Relaxed surfaces of Rh3InBi2 (P6/mmm)

Miller indices refer to the conventional cell with roughly a = 5.6 Å, c = 4.5 Å. A slab's termination, or an adsorbate's site, needn't be the most stable one. Unless it was free, the lattice is the bulk crystal's, which may come from another functional.

A (0001) slab (16 Bi, 8 In and 24 Rh atoms), relaxed in r2SCAN+rVV10:
48
Lattice="5.6601 0 0 0 9.8036 0 0 0 32.2634" pbc="T T F"
Bi 0 6.326 7.332
Bi 2.83 8.38 7.332
In 0 0.068 9.334
In 2.83 4.834 9.334
Rh 1.415 7.353 9.412
Rh 4.245 7.353 9.412
Rh 2.83 0.079 9.516
Rh 0 4.823 9.516
Rh 1.415 2.451 9.651
Rh 4.245 2.451 9.651
Bi 0 6.533 11.613
Bi 2.83 8.172 11.613
Bi 2.83 1.645 11.753
Bi 0 3.257 11.753
Rh 1.415 2.451 13.949
Rh 4.245 2.451 13.949
Rh 0 4.921 13.908
In 2.83 4.91 13.9
Rh 1.415 7.353 13.87
Rh 4.245 7.353 13.87
In 0 9.795 13.9
Rh 2.83 9.784 13.908
Bi 0 6.537 16.113
Bi 2.83 8.168 16.113
Bi 2.83 1.635 16.15
Bi 0 3.267 16.15
Rh 1.415 7.353 18.314
Rh 4.245 7.353 18.314
In 0 0.008 18.363
Rh 2.83 0.019 18.356
Rh 1.415 2.451 18.394
Rh 4.245 2.451 18.394
Rh 0 4.883 18.356
In 2.83 4.893 18.363
Bi 0 6.547 20.511
Bi 2.83 8.159 20.511
Bi 2.83 1.632 20.651
Bi 0 3.27 20.651
Rh 1.415 7.353 22.613
Rh 4.245 7.353 22.613
Rh 0 4.98 22.747
Rh 2.83 9.725 22.747
Rh 1.415 2.451 22.851
Rh 4.245 2.451 22.851
In 2.83 4.969 22.929
In 0 9.736 22.929
Bi 2.83 1.424 24.932
Bi 0 3.478 24.932

A (0001) slab (8 Bi, 4 In and 12 Rh atoms), relaxed in r2SCAN+rVV10 with the first 12 atoms held:
24
Lattice="5.6601 0 0 -2.83 4.9018 0 0 0 30.038" pbc="T T F"
In 0 0 11.681
Rh 2.83 0 11.681
Rh -1.415 2.451 11.681
Rh 1.415 2.451 11.681
Bi 2.83 1.634 13.906
Bi 0 3.268 13.906
In 0 0 16.132
Rh 2.83 0 16.132
Rh -1.415 2.451 16.132
Rh 1.415 2.451 16.132
Bi 2.83 1.634 18.357
Bi 0 3.268 18.357
In 0 0 7.094
Rh 2.83 0 7.379
Rh -1.415 2.451 7.379
Rh 1.415 2.451 7.379
Bi 2.83 1.634 9.465
Bi 0 3.268 9.465
Rh 2.83 0 20.549
Rh -1.415 2.451 20.549
Rh 1.415 2.451 20.549
In 0 0 20.608
Bi 2.83 1.634 22.784
Bi 0 3.268 22.784

A (20-21) slab (10 Bi, 5 In and 15 Rh atoms), relaxed in r2SCAN+rVV10:
30
Lattice="5.6601 0 0 2.83 10.1621 0 0 0 23.7633" pbc="T T F"
Bi 5.659 0.76 7.086
Bi 2.829 5.369 7.616
In 5.66 7.961 7.718
Rh 2.831 8.149 7.651
Rh 1.54 2.835 7.904
Rh 4.119 2.837 7.904
Bi 5.66 4.456 9.284
Rh 5.661 1.527 9.741
Rh 4.219 6.693 9.745
Rh 7.1 6.693 9.744
In 2.83 1.494 9.809
Bi 2.83 9.04 10.072
Bi 5.66 8.143 11.579
Rh 1.415 0.352 11.882
Rh 4.245 0.352 11.882
In 2.83 5.433 11.882
Rh 5.66 5.433 11.882
Bi 5.66 2.723 12.184
Bi 2.83 1.826 13.692
Rh 1.441 4.173 14.018
Rh 4.22 4.173 14.019
Rh 5.66 9.34 14.022
In 2.83 9.373 13.954
Bi 5.661 6.41 14.48
Rh 4.12 8.031 15.86
Rh 7.201 8.03 15.859
In 5.661 2.905 16.046
Rh 2.829 2.718 16.112
Bi 2.831 5.497 16.147
Bi 5.661 10.107 16.677

A (10-11) slab (10 Bi, 5 In and 15 Rh atoms), relaxed in r2SCAN+rVV10 with the first 13 atoms held:
30
Lattice="5.6601 0 0 2.83 6.621 0 0 0 29.8373" pbc="T T F"
Bi 2.83 3.278 11.624
Rh 2.83 5.984 12.173
In 5.66 5.984 12.173
Bi 5.66 2.069 12.722
Rh 4.245 4.17 13.82
Rh 7.075 4.17 13.82
Bi 2.83 6.27 14.919
In 2.83 2.355 15.468
Rh 5.66 2.355 15.468
Bi 5.66 5.061 16.017
Rh 1.415 0.541 17.115
Rh 4.245 0.541 17.115
Bi 5.66 2.641 18.214
Rh 4.298 4.815 7.594
Rh 7.022 4.815 7.594
Bi 2.83 0.484 8.105
In 5.66 2.93 8.924
Rh 2.83 3.032 8.918
Bi 2.83 5.803 9.473
Rh 1.447 1.181 10.535
Rh 4.214 1.181 10.535
Rh 5.66 5.328 18.759
In 2.83 5.379 18.797
Bi 2.83 1.382 19.28
Rh 4.222 3.553 20.356
Rh 7.098 3.553 20.356
Bi 5.66 5.421 21.743
Rh 2.83 1.453 21.84
In 5.66 1.653 21.893
Bi 2.83 3.951 22.743

A (10-12) slab (24 Bi, 12 In and 36 Rh atoms), relaxed in r2SCAN+rVV10:
72
Lattice="5.6601 0 0 0 21.5332 0 0 0 26.6182" pbc="T T F"
In 0 21.194 7.299
Rh 2.83 21.459 7.506
Bi 0 4.167 7.82
Bi 0 15.031 7.904
Bi 2.83 2.382 8.46
Bi 2.83 13.326 8.518
Rh 1.471 8.349 8.553
Rh 4.189 8.349 8.553
Rh 1.434 19.29 8.573
Rh 4.226 19.29 8.573
In 2.83 6.132 9.209
In 2.83 17.025 9.243
Rh 0 6.308 9.301
Rh 0 17.151 9.436
Bi 2.83 10.323 9.743
Bi 2.83 20.981 10.054
Rh 1.406 3.949 10.184
Rh 4.254 3.949 10.184
Rh 1.406 14.812 10.287
Rh 4.254 14.812 10.287
Bi 0 8.802 10.639
Bi 0 19.504 10.781
In 0 12.586 11.207
In 0 1.779 11.26
Rh 2.83 1.801 11.279
Rh 2.83 12.601 11.258
Bi 0 5.694 11.866
Bi 0 16.467 12.019
Rh 1.447 10.401 12.251
Rh 4.213 10.401 12.251
Rh 1.424 21.148 12.416
Rh 4.236 21.148 12.416
Bi 2.83 4.206 12.563
Bi 2.83 14.983 12.628
In 2.83 8.144 13.202
Rh 0 8.154 13.228
Rh 0 18.899 13.39
In 2.83 18.909 13.416
Bi 2.83 12.07 13.99
Bi 2.83 1.314 14.055
Rh 1.424 5.906 14.202
Rh 4.236 5.906 14.202
Rh 1.447 16.652 14.367
Rh 4.213 16.652 14.367
Bi 0 10.586 14.599
Bi 0 21.359 14.753
Rh 2.83 3.719 15.34
In 0 3.741 15.358
In 0 14.467 15.411
Rh 2.83 14.452 15.36
Bi 0 7.549 15.837
Bi 0 18.251 15.979
Rh 1.406 12.241 16.331
Rh 4.254 12.241 16.331
Rh 1.406 1.571 16.434
Rh 4.254 1.571 16.434
Bi 2.83 6.072 16.564
Bi 2.83 16.73 16.875
Rh 0 9.902 17.182
Rh 0 20.745 17.318
In 2.83 10.028 17.375
In 2.83 20.921 17.409
Rh 1.434 7.763 18.045
Rh 4.226 7.763 18.045
Bi 2.83 13.728 18.101
Rh 1.471 18.705 18.066
Rh 4.189 18.705 18.066
Bi 2.83 3.138 18.158
Bi 0 12.022 18.714
Bi 0 1.353 18.798
Rh 2.83 5.594 19.112
In 0 5.86 19.319
